Relaxed crystal structures

Ba2CuO2(CO3) (P-421m), relaxed in r2SCAN:
{"group": "P-42_1m", "cell": {"a": 5.645, "c": 8.018}, "sites": [["Ba", "4d", 0, 0, 0.2338], ["Cu", "2c", 0, 0.5, 0.002], ["C", "2c", 0, 0.5, 0.4758], ["O", "2c", 0, 0.5, 0.3139], ["O", "4e", 0.1404, 0.6404, 0.5533], ["O", "4e", 0.2511, 0.7511, 0.004]]}

Ba2CuO2Cl2 (I4/mmm), relaxed in r2SCAN:
{"group": "I4/mmm", "cell": {"a": 4.092, "c": 16.711}, "sites": [["Ba", "4e", 0, 0, 0.3903], ["Cu", "2a", 0, 0, 0], ["O", "4c", 0, 0.5, 0], ["Cl", "4e", 0, 0, 0.1836]]}

Ba2CuO2I2 (I4/mmm), relaxed in r2SCAN:
{"group": "I4/mmm", "cell": {"a": 4.159, "c": 21.357}, "sites": [["Ba", "4e", 0, 0, 0.4154], ["Cu", "2a", 0, 0, 0], ["O", "4c", 0, 0.5, 0], ["I", "4e", 0, 0, 0.1709]]}

BaAc2Cu2O6 (I4/mmm), relaxed in r2SCAN:
{"group": "I4/mmm", "cell": {"a": 3.898, "c": 21.301}, "sites": [["Ba", "2a", 0, 0, 0], ["Ac", "4e", 0, 0, 0.1779], ["Cu", "4e", 0, 0, 0.5934], ["O", "8g", 0, 0.5, 0.0921], ["O", "4e", 0, 0, 0.7048]]}

Ba2CuO2F2 (I4/mmm), relaxed in r2SCAN:
{"group": "I4/mmm", "cell": {"a": 3.909, "c": 14.641}, "sites": [["Ba", "4e", 0, 0, 0.3715], ["Cu", "2a", 0, 0, 0], ["O", "4c", 0, 0.5, 0], ["F", "4e", 0, 0, 0.1849]]}
